Relaxed point defects in SnCa3S4 (I4132)

Each is one defect in a periodic cell, named by the atoms that it adds and removes. Nearby atoms may have rearranged, and its site needn't be the most stable one. Unless it was free, the lattice is the bulk crystal's, which may come from another functional.

Ca in place of one S atom (Ca25S31Sn8, charge -4, atomic moments summing to 0.9 μB), relaxed in r2SCAN+rVV10:
64
Lattice="0 0 -11.4441 0 11.4441 0 11.4441 0 0" pbc="T T T"
S 1.711 4.506 -10.13
S 10.034 7.202 -10.096
Ca 4.343 9.953 -10.139
S 7.105 9.975 -10.077
S 9.48 1.186 -9.968
Ca 6.894 1.403 -10.045
Sn 0.502 2.101 -10.01
Ca 4.348 4.292 -10.014
Ca 1.461 7.13 -10.03
S 4.357 7.159 -10.042
Ca 7.197 7.161 -9.979
S 1.408 9.812 -10.029
Ca 9.969 9.975 -9.976
S 7.104 4.292 -9.942
Sn 10.035 4.33 -9.893
S 4.142 1.428 -9.773
Ca 2.048 0.193 -8.287
S 4.454 10.217 -7.439
Ca 1.452 4.03 -7.3
S 1.616 6.645 -7.326
Ca 9.951 1.51 -7.222
Ca 4.235 7.228 -7.177
S 7.028 7.222 -7.16
Ca 7.112 10.052 -7.175
S 9.738 10.268 -7.203
S 7.209 1.533 -7.108
S 4.378 4.323 -7.137
S 10.013 4.278 -7.095
Ca 7.217 4.4 -7.127
Ca 4.59 1.588 -6.991
Sn 10.537 7.623 -6.894
Sn 1.345 9.503 -6.249
Sn 3.813 9.753 -4.78
Ca 1.493 1.377 -4.395
S 1.452 4.249 -4.351
Ca 7.218 1.423 -4.257
S 10.063 1.474 -4.319
S 4.375 1.565 -4.259
Ca 4.302 4.309 -4.297
S 7.194 4.254 -4.311
Ca 10.061 4.298 -4.321
Ca 1.458 7.11 -4.311
S 4.302 7.064 -4.27
Sn 7.17 7.243 -4.348
S 7.204 10.051 -4.306
Ca 9.952 10.066 -4.3
S 10.064 7.157 -4.186
S 1.124 10.163 -3.793
S 1.577 1.444 -1.704
Sn 4.179 1.372 -1.533
S 7.3 1.418 -1.46
Sn 7.2 4.284 -1.475
S 10.069 4.33 -1.526
S 4.289 4.369 -1.462
S 1.465 7.143 -1.457
Ca 7.144 10.043 -1.473
Ca 1.452 4.24 -1.433
Ca 4.306 7.176 -1.437
S 7.171 7.215 -1.376
Ca 10.05 7.187 -1.41
S 4.288 9.979 -1.41
S 9.988 10.04 -1.373
Ca 10.14 1.466 -1.304
Ca 1.441 10.061 -1.236

Ca in place of one S atom (Ca25S31Sn8, charge +3, atomic moments summing to 0.4 μB), relaxed in r2SCAN+rVV10:
64
Lattice="0 0 -11.4441 0 11.4441 0 11.4441 0 0" pbc="T T T"
Ca 1.54 7.043 -10.314
Ca 9.747 10.286 -10.323
Sn 1.419 1.472 -10.162
S 9.783 1.591 -10.185
Sn 9.945 4.4 -10.179
S 9.985 7.38 -10.24
S 1.307 9.955 -10.235
S 6.987 10.132 -10.152
S 4.197 1.49 -10.055
S 1.433 4.286 -10.135
Ca 4.242 4.353 -10.069
S 7.051 4.367 -10.069
S 4.299 7.206 -10.105
Ca 7.134 7.223 -10.107
Ca 4.152 10.058 -10.121
Ca 7.004 1.538 -10.01
Ca 11.36 8.668 -8.303
S 4.243 10.149 -7.263
S 7.056 1.531 -7.232
Ca 4.261 1.567 -7.207
Ca 9.911 1.555 -7.241
Ca 1.386 4.327 -7.228
S 4.229 4.348 -7.228
Ca 7.012 4.323 -7.225
S 1.574 6.999 -7.246
Ca 4.249 7.189 -7.241
S 7.056 7.179 -7.249
Ca 7.034 10.121 -7.235
S 9.703 10.334 -7.246
S 1.411 1.533 -7.065
S 9.87 4.332 -7.053
Sn 9.605 6.858 -6.885
Sn 1.71 10.44 -6.888
Ca 7.079 1.55 -4.453
S 4.242 1.538 -4.351
S 1.361 4.35 -4.358
Ca 4.205 4.352 -4.384
S 7.07 4.36 -4.366
Ca 1.401 7.187 -4.445
Ca 9.891 10.125 -4.446
S 9.916 1.528 -4.323
Ca 1.376 1.556 -4.269
Ca 9.956 4.325 -4.259
Sn 6.97 7.139 -4.25
S 4.232 7.165 -4.347
S 9.98 7.175 -4.337
S 1.309 10.137 -4.335
S 7.066 10.205 -4.313
Sn 4.324 10.098 -4.236
S 1.394 7.193 -1.62
S 9.875 10.151 -1.622
S 1.457 1.48 -1.48
Sn 4.451 1.533 -1.517
Ca 10.081 1.546 -1.531
Sn 7.029 4.156 -1.473
Ca 1.418 4.341 -1.54
S 4.267 4.326 -1.504
S 10.033 4.371 -1.467
S 7.097 7.099 -1.475
Ca 4.242 7.173 -1.509
Ca 9.977 7.234 -1.53
Ca 7.041 9.922 -1.522
Ca 1.356 10.049 -1.532
S 4.227 10.001 -1.495

Ca in place of one S atom (Ca25S31Sn8, charge +1, atomic moments summing to 0.3 μB), loosely relaxed in r2SCAN+rVV10:
64
Lattice="0 0 -11.4441 0 11.4441 0 11.4441 0 0" pbc="T T T"
Sn 1.74 1.816 -10.276
S 4.36 1.51 -10.058
S 1.589 4.335 -10.132
S 9.997 7.127 -10.102
S 1.442 9.877 -10.075
Ca 9.929 9.922 -10.083
Ca 4.294 10.01 -10.093
S 7.147 10.025 -10.054
Ca 7.194 1.423 -9.999
S 7.191 4.305 -9.954
Sn 9.955 4.328 -10.02
Ca 4.393 4.374 -10.023
Ca 1.434 7.15 -10.041
S 4.294 7.169 -10.029
Ca 7.136 7.179 -9.994
S 10.017 1.327 -9.858
Ca 0.655 0.055 -8.169
S 4.59 10.111 -7.404
S 1.352 6.902 -7.265
Ca 4.28 1.422 -7.168
Ca 1.391 4.224 -7.183
S 4.235 4.283 -7.179
Ca 4.215 7.225 -7.15
S 7.053 7.168 -7.174
Ca 7.23 10.016 -7.183
S 7.021 1.494 -7.138
S 9.957 4.32 -7.087
Ca 7.074 4.361 -7.134
Sn 10.105 7.158 -7.146
S 9.976 10.193 -7.138
Ca 9.647 1.601 -7.003
Sn 2.209 9.757 -6.335
Ca 1.398 1.432 -4.266
S 4.255 1.491 -4.344
Ca 7.101 1.462 -4.269
S 1.432 4.28 -4.341
Ca 4.276 4.301 -4.327
S 7.152 4.28 -4.318
Ca 10.029 4.336 -4.271
Sn 7.176 7.12 -4.333
Ca 1.472 7.228 -4.347
S 10.091 7.178 -4.286
S 7.131 10.086 -4.294
Ca 9.965 10.054 -4.279
S 9.979 1.486 -4.241
S 4.324 7.097 -4.25
Sn 4.399 9.889 -4.203
S 1.208 10.143 -3.931
Sn 4.405 1.485 -1.538
S 4.277 4.317 -1.455
S 10.066 4.308 -1.455
Ca 1.448 4.376 -1.531
Sn 7.175 4.362 -1.465
S 1.451 7.16 -1.463
Ca 10.039 7.173 -1.469
S 4.319 9.953 -1.472
S 7.196 1.382 -1.418
Ca 10.01 1.436 -1.353
S 1.409 1.522 -1.367
Ca 4.299 7.131 -1.418
S 7.162 7.172 -1.387
Ca 7.171 9.994 -1.433
S 9.984 10.032 -1.419
Ca 1.412 10.006 -1.314

Ca in place of one S atom (Ca25S31Sn8, charge -1, atomic moments summing to 0.5 μB), loosely relaxed in r2SCAN+rVV10:
64
Lattice="0 0 -11.4441 0 11.4441 0 11.4441 0 0" pbc="T T T"
Ca 4.495 4.496 -10.202
S 1.266 9.792 -10.151
S 9.972 7.033 -10.077
S 9.881 1.16 -10.011
S 4.563 1.399 -9.987
Ca 7.207 1.35 -9.991
Sn 10.028 4.286 -9.967
S 1.479 4.483 -10.037
Ca 7.131 7.139 -9.982
Ca 1.41 7.156 -9.96
S 4.278 7.196 -10.016
Ca 9.891 9.818 -9.981
S 7.086 9.939 -9.997
Sn 0.946 0.776 -9.907
S 7.195 4.268 -9.931
Ca 4.184 10.036 -9.887
Ca 2.691 2.611 -8.752
S 4.232 4.202 -7.195
S 7.045 7.049 -7.166
S 9.903 9.887 -7.153
Sn 1.45 0.673 -7.12
Ca 9.946 1.296 -7.112
S 7.216 1.36 -7.1
S 9.94 4.115 -7.078
Ca 7.137 4.23 -7.119
Ca 4.22 7.121 -7.145
S 1.423 7.162 -7.114
Sn 10.07 7.24 -7.096
S 4.436 9.844 -7.105
Ca 7.167 9.892 -7.123
Ca 4.561 1.109 -6.93
Ca 1.205 4.495 -6.948
Sn 4.142 9.94 -4.352
S 7.125 4.176 -4.305
Ca 9.977 4.232 -4.263
Ca 4.261 4.256 -4.296
S 4.218 7.071 -4.296
S 10.033 7.115 -4.252
Ca 1.406 7.194 -4.279
Sn 7.133 7.181 -4.301
S 7.246 9.977 -4.265
Ca 10.078 9.998 -4.322
Ca 7.194 1.349 -4.222
Ca 1.421 1.41 -4.245
S 9.985 1.401 -4.236
S 4.337 1.458 -4.228
S 1.401 4.294 -4.243
S 1.428 9.971 -4.197
S 1.414 1.439 -1.57
Sn 7.17 4.242 -1.491
S 10.032 4.255 -1.451
S 4.239 4.385 -1.481
Ca 1.395 9.998 -1.454
Sn 4.216 1.355 -1.407
S 7.225 1.355 -1.4
Ca 10.044 1.36 -1.428
Ca 1.419 4.268 -1.414
S 1.411 7.12 -1.423
Ca 10.009 7.124 -1.448
Ca 4.248 7.203 -1.448
S 7.122 7.164 -1.367
Ca 7.124 9.982 -1.414
S 9.975 9.955 -1.422
S 4.255 10 -1.285

Ca in place of one S atom (Ca25S31Sn8, charge -3, atomic moments summing to 0.3 μB), relaxed in r2SCAN+rVV10:
64
Lattice="0 0 -11.4441 0 11.4441 0 11.4441 0 0" pbc="T T T"
Sn 0.758 1.866 -10.056
S 1.452 4.365 -10.112
S 9.98 7.221 -10.092
Ca 4.346 9.983 -10.142
S 7.135 10.05 -10.081
S 9.648 1.449 -9.998
Ca 6.96 1.455 -10.039
Ca 4.258 4.288 -9.998
Ca 1.422 7.115 -10.038
S 4.295 7.149 -10.041
Ca 7.135 7.216 -9.976
S 1.388 9.83 -10.025
Ca 9.972 10.053 -9.992
S 7.077 4.35 -9.923
Sn 9.86 4.512 -9.897
S 4.148 1.44 -9.771
Ca 2.094 0.073 -8.139
S 1.605 6.626 -7.37
S 4.486 10.206 -7.429
Ca 9.978 1.511 -7.203
Ca 1.462 4.012 -7.249
Ca 4.222 7.235 -7.158
S 7.018 7.234 -7.164
Ca 7.143 10.061 -7.172
S 9.78 10.28 -7.238
S 7.238 1.546 -7.133
S 4.364 4.324 -7.137
S 10.026 4.269 -7.134
Ca 7.205 4.416 -7.11
Ca 4.616 1.595 -7.003
Sn 10.515 7.603 -6.88
Sn 1.36 9.361 -6.228
Sn 3.812 9.733 -4.755
Ca 1.51 1.361 -4.415
S 1.446 4.233 -4.357
Ca 7.225 1.414 -4.267
S 10.07 1.471 -4.331
S 4.395 1.554 -4.269
S 7.195 4.245 -4.299
Ca 4.303 4.295 -4.282
Ca 10.054 4.296 -4.327
Ca 1.454 7.06 -4.258
Sn 7.154 7.257 -4.34
S 7.217 10.048 -4.316
Ca 9.972 10.053 -4.317
S 4.302 7.037 -4.247
S 10.053 7.138 -4.179
S 1.145 10.156 -3.798
S 1.593 1.46 -1.743
Sn 4.198 1.371 -1.553
S 7.322 1.428 -1.455
Ca 1.445 4.252 -1.487
Sn 7.195 4.282 -1.502
S 10.073 4.317 -1.515
Ca 7.142 10.052 -1.486
Ca 10.151 1.459 -1.39
S 4.261 4.361 -1.424
S 1.451 7.131 -1.423
Ca 4.304 7.174 -1.431
S 7.162 7.227 -1.368
Ca 10.031 7.195 -1.42
S 4.29 9.975 -1.411
S 9.993 10.053 -1.372
Ca 1.449 10.061 -1.241

Ca in place of one S atom (Ca25S31Sn8, charge -5, atomic moments summing to 0.3 μB), loosely relaxed in r2SCAN+rVV10:
64
Lattice="0 0 -11.4441 0 11.4441 0 11.4441 0 0" pbc="T T T"
S 1.708 4.473 -10.165
Ca 6.821 1.42 -10.064
S 10.027 7.404 -10.06
Ca 4.358 9.926 -10.142
S 7.101 9.982 -10.081
S 9.35 1.195 -9.959
Ca 4.317 4.295 -10.02
S 7.033 4.299 -9.993
Ca 1.423 7.078 -10.039
S 4.371 7.145 -10.042
Ca 7.238 7.165 -9.975
S 1.512 9.723 -10.021
Ca 10.051 10.086 -9.973
Sn 0.384 1.894 -9.94
Sn 10.289 4.228 -9.897
S 4.108 1.414 -9.761
Ca 2.057 0.14 -8.294
S 4.477 10.199 -7.434
Ca 1.43 3.979 -7.34
S 1.599 6.607 -7.329
Ca 9.926 1.539 -7.229
Ca 7.23 4.399 -7.179
Ca 4.224 7.222 -7.187
S 7.023 7.223 -7.157
Ca 7.136 10.058 -7.192
S 9.762 10.29 -7.187
S 7.181 1.537 -7.106
S 4.369 4.316 -7.144
S 10.021 4.29 -7.055
Ca 4.564 1.578 -6.988
Sn 10.515 7.606 -6.947
Sn 1.343 9.478 -6.244
Sn 3.813 9.749 -4.792
Ca 1.488 1.378 -4.404
S 1.457 4.244 -4.364
Ca 7.22 1.442 -4.262
S 10.064 1.478 -4.314
S 4.373 1.568 -4.252
Ca 4.311 4.311 -4.308
S 7.193 4.273 -4.348
Ca 10.056 4.303 -4.318
Ca 1.446 7.096 -4.316
S 4.295 7.059 -4.268
Sn 7.191 7.222 -4.344
S 7.213 10.068 -4.307
Ca 9.959 10.073 -4.298
S 10.056 7.167 -4.157
S 1.135 10.164 -3.783
S 1.574 1.481 -1.71
Sn 4.171 1.395 -1.53
S 7.284 1.431 -1.469
Ca 1.454 4.259 -1.451
S 10.079 4.338 -1.541
S 4.286 4.371 -1.474
S 1.463 7.152 -1.466
Ca 7.157 10.056 -1.465
Sn 7.222 4.298 -1.396
Ca 4.305 7.181 -1.431
S 7.176 7.229 -1.371
Ca 10.054 7.211 -1.356
S 4.296 9.987 -1.417
S 10.002 10.078 -1.379
Ca 10.132 1.493 -1.265
Ca 1.444 10.103 -1.209

Sn in place of one S atom (Ca24S31Sn9, charge -2), loosely relaxed in r2SCAN+rVV10:
64
Lattice="0 0 -11.4441 0 11.4441 0 11.4441 0 0" pbc="T T T"
S 1.458 4.373 -10.057
S 10.011 7.214 -10.059
S 1.439 9.917 -10.107
S 4.384 1.42 -10.009
Ca 7.143 1.426 -10.027
S 9.896 1.408 -10.034
Ca 4.268 4.277 -10.003
S 7.095 4.298 -9.983
Sn 10.046 4.253 -9.987
S 4.304 7.147 -10.023
Ca 1.438 7.157 -9.994
Ca 7.151 7.16 -10.014
Ca 4.278 10.014 -10.003
S 7.154 10.008 -10.029
Ca 10.034 10.039 -10.005
Sn 1.429 1.422 -9.886
Sn 1.417 1.416 -7.171
Ca 4.395 1.421 -7.178
Ca 9.893 1.425 -7.156
Ca 1.43 4.304 -7.166
S 4.342 4.323 -7.159
Ca 7.144 4.309 -7.159
Ca 4.267 7.15 -7.162
S 7.108 7.161 -7.192
Sn 10.071 7.167 -7.16
S 4.401 9.983 -7.193
Ca 7.152 10.013 -7.166
S 9.901 10.035 -7.156
Sn 1.407 10.143 -7.165
S 7.144 1.444 -7.146
S 9.961 4.282 -7.117
S 1.473 6.957 -7.149
Ca 1.431 1.427 -4.282
Ca 7.167 1.43 -4.282
S 9.968 1.431 -4.254
S 4.35 1.466 -4.319
S 1.434 4.327 -4.27
Ca 4.275 4.278 -4.318
S 7.162 4.256 -4.333
Ca 10.04 4.273 -4.306
S 4.263 7.104 -4.287
Ca 1.437 7.151 -4.314
Sn 7.157 7.161 -4.306
Sn 4.262 10.041 -4.337
S 7.207 10.049 -4.296
Ca 10.033 10.032 -4.306
S 10.056 7.151 -4.245
S 1.4 9.989 -4.203
S 1.427 1.452 -1.624
S 10.057 4.299 -1.48
Sn 4.23 1.427 -1.435
S 7.223 1.397 -1.432
Ca 10.058 1.433 -1.427
Ca 1.436 4.286 -1.448
S 4.259 4.344 -1.437
Sn 7.157 4.281 -1.433
S 1.433 7.157 -1.435
Ca 4.279 7.159 -1.427
S 7.152 7.203 -1.389
Ca 10.031 7.163 -1.43
Ca 1.437 10.04 -1.423
S 4.304 9.972 -1.384
Ca 7.163 10.022 -1.433
S 10.015 10.017 -1.432

Sn in place of one S atom (Ca24S31Sn9, charge -1, atomic moments summing to 0.6 μB), loosely relaxed in r2SCAN+rVV10:
64
Lattice="0 0 -11.4441 0 11.4441 0 11.4441 0 0" pbc="T T T"
S 10.019 7.216 -10.058
S 1.439 9.969 -10.074
S 4.363 1.413 -10.028
Ca 7.153 1.423 -10.036
S 9.925 1.398 -10.041
Sn 10.055 4.247 -9.993
S 1.467 4.347 -10.027
Ca 4.276 4.29 -10.001
S 7.098 4.287 -9.981
Ca 1.439 7.147 -9.998
S 4.298 7.152 -10.019
Ca 7.155 7.15 -10.016
Ca 4.311 10.001 -10.003
S 7.155 10.005 -10.032
Ca 10.003 10.036 -10.023
Sn 1.504 1.343 -9.944
Sn 1.427 1.389 -7.191
Ca 4.422 1.431 -7.182
S 7.15 1.434 -7.157
S 4.341 4.322 -7.157
Ca 7.153 4.309 -7.159
Sn 10.031 7.146 -7.16
Ca 4.293 7.15 -7.157
S 7.127 7.157 -7.198
S 4.387 9.985 -7.197
Ca 7.151 10.001 -7.17
S 9.929 10.013 -7.169
Sn 1.359 10.081 -7.242
Ca 9.878 1.414 -7.147
Ca 1.448 4.34 -7.13
S 9.987 4.254 -7.115
S 1.487 7.025 -7.138
Ca 7.156 1.431 -4.283
S 9.969 1.432 -4.261
S 4.315 1.475 -4.34
S 1.436 4.333 -4.258
Ca 4.281 4.293 -4.312
S 7.163 4.254 -4.335
Ca 10.036 4.278 -4.299
S 4.258 7.116 -4.283
Ca 1.434 7.167 -4.292
Sn 7.155 7.159 -4.299
Sn 4.26 10.033 -4.343
Ca 10.027 10.032 -4.299
S 7.203 10.052 -4.307
Ca 1.41 1.463 -4.236
S 10.053 7.155 -4.246
S 1.392 10.024 -4.232
Sn 4.278 1.429 -1.451
S 1.396 1.463 -1.528
S 10.054 4.301 -1.476
S 7.193 1.39 -1.435
Ca 10.022 1.436 -1.433
Ca 1.432 4.309 -1.429
S 4.255 4.346 -1.432
Sn 7.156 4.294 -1.432
S 1.431 7.173 -1.42
Ca 4.277 7.163 -1.425
S 7.149 7.2 -1.391
Ca 10.028 7.162 -1.429
Ca 1.43 10.033 -1.44
S 4.291 9.977 -1.379
Ca 7.154 10.018 -1.442
S 10.013 10.017 -1.434

Sn in place of one Ca atom (Ca47S64Sn17, charge +1, atomic moments summing to 0.7 μB), relaxed in r2SCAN+rVV10:
128
Lattice="-11.4441 -11.4441 0 -11.4441 0 -11.4441 0 -11.4441 -11.4441" pbc="T T T"
Sn -21.452 -21.463 -21.452
Ca -15.735 -15.733 -21.457
Ca -12.876 -12.872 -21.462
Ca -18.587 -18.594 -21.447
Ca -18.59 -21.456 -18.598
Ca -21.45 -18.597 -18.61
S -18.595 -18.6 -18.592
Ca -15.745 -18.606 -18.595
Ca -18.594 -15.743 -18.6
S -15.773 -15.743 -18.634
Sn -12.87 -15.72 -18.591
Ca -15.736 -12.871 -18.6
Sn -10.013 -12.877 -18.594
S -12.914 -12.843 -18.595
Ca -12.877 -10.02 -18.591
S -10.01 -9.968 -18.56
S -15.732 -18.643 -15.757
S -7.151 -9.978 -15.776
Ca -15.731 -21.465 -15.743
Ca -18.597 -18.6 -15.749
Ca -12.872 -18.605 -15.737
S -18.64 -15.781 -15.732
Ca -21.458 -15.738 -15.736
Sn -15.732 -15.735 -15.739
S -12.836 -15.737 -15.694
Ca -10.013 -15.746 -15.728
Sn -18.598 -12.876 -15.74
Ca -12.874 -12.872 -15.727
S -10.052 -12.886 -15.697
Sn -7.154 -12.884 -15.749
S -15.694 -12.839 -15.731
Ca -15.728 -10.018 -15.739
S -12.873 -10.016 -15.737
Ca -10.018 -10.024 -15.742
Ca -12.873 -7.161 -15.745
S -10.014 -7.158 -15.711
Ca -12.875 -21.466 -12.875
Sn -15.753 -18.602 -12.872
S -12.899 -18.598 -12.918
Ca -10.008 -18.597 -12.875
S -10.008 -15.755 -12.872
Ca -18.594 -15.729 -12.865
Ca -12.872 -15.731 -12.87
Ca -7.147 -15.737 -12.865
Ca -21.466 -12.865 -12.87
Ca -15.729 -12.877 -12.867
S -12.878 -12.877 -12.872
Ca -10.021 -12.901 -12.873
Ca -4.281 -12.879 -12.867
Sn -7.155 -10.06 -12.874
Sn -18.588 -10.032 -12.869
S -15.7 -10.033 -12.87
Ca -12.871 -10.031 -12.876
S -10.06 -10.029 -12.932
S -4.259 -10.035 -12.873
Sn -15.716 -7.158 -12.873
S -12.78 -7.156 -12.923
Sn -10.013 -7.138 -12.89
S -7.215 -7.107 -12.873
Ca -12.871 -4.28 -12.87
S -10.007 -4.319 -12.871
S -15.727 -15.715 -12.831
S -18.601 -12.916 -12.828
S -7.152 -12.911 -12.828
S -10.014 -12.909 -10.05
S -12.867 -4.25 -10.05
S -10.013 -1.47 -10.056
Sn -12.873 -18.6 -10
S -9.967 -18.558 -10.025
Ca -15.737 -15.734 -10.012
S -12.866 -15.698 -10.047
Ca -10.002 -15.739 -10.017
S -7.147 -15.739 -10.013
Ca -18.591 -12.879 -10.009
S -15.736 -12.88 -10.016
Ca -12.879 -12.876 -10.016
Ca -7.144 -12.884 -10.005
S -4.288 -12.878 -10.016
S -12.916 -10.059 -10.004
S -1.47 -10.054 -10.011
S -18.556 -10.012 -9.974
Ca -15.736 -10.026 -10.004
Sn -10.012 -10.032 -9.994
S -7.111 -10.018 -9.967
Ca -4.29 -10.025 -10.001
S -15.768 -7.16 -9.994
Sn -12.87 -7.154 -9.964
S -4.323 -7.16 -9.991
S -9.968 -7.096 -9.997
Ca -7.153 -7.148 -9.995
Ca -10.004 -4.286 -10.007
S -7.149 -4.29 -10.01
S -9.972 -15.778 -7.152
Sn -12.872 -15.731 -7.152
Ca -15.736 -12.872 -7.156
S -7.112 -12.877 -7.186
S -15.736 -10.013 -7.151
S -7.148 -7.155 -7.151
Ca -7.148 -4.299 -7.153
S -4.328 -4.298 -7.19
S -7.112 -1.432 -7.188
Sn -10.014 -12.882 -7.145
S -12.915 -12.845 -7.15
Ca -12.88 -10.024 -7.142
S -10.009 -9.973 -7.119
Ca -7.143 -10.012 -7.146
S -4.288 -10.014 -7.148
S -12.879 -7.201 -7.12
Ca -10.005 -7.151 -7.126
Ca -4.297 -7.162 -7.149
S -1.43 -7.201 -7.113
S -9.971 -4.327 -7.146
Ca -12.872 -12.873 -4.282
S -12.873 -10.015 -4.287
Ca -10.017 -10.013 -4.289
S -7.15 -9.979 -4.325
S -10.01 -7.158 -4.273
Ca -7.148 -7.157 -4.3
S -4.296 -7.199 -4.313
S -7.19 -4.336 -4.285
Sn -4.29 -4.295 -4.295
S -4.248 -1.398 -4.286
S -10.051 -12.881 -4.245
S -1.385 -4.294 -4.244
S -10.047 -10.005 -1.469
S -7.113 -7.113 -1.429
S -4.291 -4.27 -1.387
S -1.43 -1.434 -1.427

Sn in place of one Ca atom (Ca47S64Sn17, charge +2), relaxed in r2SCAN+rVV10:
128
Lattice="-11.4441 -11.4441 0 -11.4441 0 -11.4441 0 -11.4441 -11.4441" pbc="T T T"
Ca -12.88 -12.879 -21.457
Sn -21.451 -21.464 -21.45
Ca -18.587 -18.593 -21.428
Ca -15.74 -15.728 -21.449
Ca -18.587 -21.46 -18.587
Ca -21.447 -18.597 -18.614
S -18.606 -18.6 -18.579
Ca -15.744 -18.611 -18.591
Ca -18.591 -15.741 -18.591
S -15.769 -15.744 -18.629
Sn -12.88 -15.697 -18.596
Ca -15.735 -12.873 -18.595
S -12.908 -12.851 -18.59
Sn -10.012 -12.878 -18.594
Ca -12.877 -10.026 -18.583
S -10.007 -9.959 -18.544
S -15.721 -18.644 -15.759
Ca -12.875 -18.601 -15.763
Sn -18.588 -12.883 -15.753
Sn -7.144 -12.881 -15.771
S -7.145 -9.98 -15.764
Ca -15.724 -21.47 -15.747
Ca -18.579 -18.607 -15.747
S -18.638 -15.792 -15.722
Ca -21.458 -15.735 -15.74
Sn -15.721 -15.727 -15.745
S -12.833 -15.729 -15.692
Ca -10.013 -15.738 -15.736
Ca -12.872 -12.863 -15.725
S -10.051 -12.868 -15.686
S -15.692 -12.842 -15.726
Ca -15.737 -10.024 -15.745
S -12.878 -10.005 -15.722
Ca -10.016 -10.026 -15.742
Ca -12.896 -7.158 -15.747
S -10.012 -7.156 -15.596
Ca -12.878 -21.486 -12.877
Sn -15.683 -18.603 -12.883
S -12.984 -18.591 -12.928
Ca -10.012 -18.594 -12.878
S -10.007 -15.75 -12.873
Ca -18.568 -15.729 -12.869
Ca -12.864 -15.702 -12.866
Ca -7.147 -15.711 -12.868
Ca -21.469 -12.858 -12.87
Ca -15.725 -12.878 -12.862
S -12.859 -12.852 -12.868
Ca -10.02 -12.89 -12.873
Ca -4.28 -12.875 -12.862
Sn -18.579 -10.077 -12.869
Sn -7.125 -10.08 -12.87
S -15.724 -10.035 -12.868
Ca -12.885 -10.023 -12.872
S -4.252 -10.037 -12.871
S -10.057 -9.875 -12.928
Sn -15.792 -7.149 -12.868
S -12.555 -7.149 -12.929
Sn -10.011 -7.144 -12.883
S -7.466 -7.1 -12.878
S -10.005 -4.434 -12.874
Ca -12.888 -4.278 -12.866
S -15.705 -15.713 -12.831
S -18.613 -12.916 -12.824
S -7.164 -12.878 -12.816
S -9.97 -7.099 -10.152
S -10.017 -12.891 -10.056
S -10.017 -1.484 -10.063
S -9.959 -18.562 -10.029
Ca -15.729 -15.731 -10.008
S -12.863 -15.694 -10.04
Ca -10.003 -15.734 -10.013
S -7.152 -15.735 -10.009
Ca -18.592 -12.889 -10.002
S -15.74 -12.881 -10.011
Ca -12.888 -12.873 -10.012
Ca -7.141 -12.877 -9.991
S -4.289 -12.88 -10.009
S -12.919 -10.054 -10.009
Sn -10.01 -10.051 -9.974
S -1.469 -10.054 -10.007
S -18.561 -10.017 -9.972
Ca -15.743 -10.036 -9.993
S -7.111 -10.013 -9.971
Ca -4.287 -10.033 -9.993
S -15.773 -7.163 -9.988
Ca -7.138 -7.154 -10.005
S -4.303 -7.164 -9.988
S -12.87 -4.259 -10.048
Ca -10.004 -4.285 -10.005
S -7.144 -4.306 -10.023
Sn -12.889 -18.604 -9.948
Sn -12.9 -7.159 -9.945
Ca -15.734 -12.877 -7.155
S -7.115 -12.878 -7.172
Ca -7.136 -10.016 -7.15
S -12.865 -7.212 -7.15
S -7.165 -7.159 -7.173
S -9.972 -4.335 -7.163
Ca -7.149 -4.302 -7.165
S -4.328 -4.304 -7.187
S -7.114 -1.437 -7.178
S -9.971 -15.782 -7.137
Sn -12.883 -15.714 -7.15
S -12.909 -12.855 -7.149
Sn -10.013 -12.893 -7.134
S -15.736 -10.02 -7.148
Ca -12.884 -10.036 -7.148
S -10.007 -9.964 -7.137
S -4.286 -10.018 -7.147
Ca -4.299 -7.169 -7.148
S -1.417 -7.204 -7.112
Ca -10.005 -7.147 -7.137
Ca -12.874 -12.881 -4.284
S -12.866 -10.017 -4.292
Ca -10.015 -10.019 -4.294
S -7.153 -9.985 -4.328
S -10.018 -7.157 -4.278
Ca -7.157 -7.16 -4.323
S -4.314 -7.201 -4.313
S -7.193 -4.337 -4.295
Sn -4.298 -4.288 -4.303
S -4.25 -1.401 -4.285
S -10.052 -12.896 -4.239
S -1.388 -4.302 -4.235
S -10.059 -9.998 -1.467
S -7.041 -7.103 -1.433
S -4.301 -4.266 -1.386
S -1.416 -1.447 -1.426
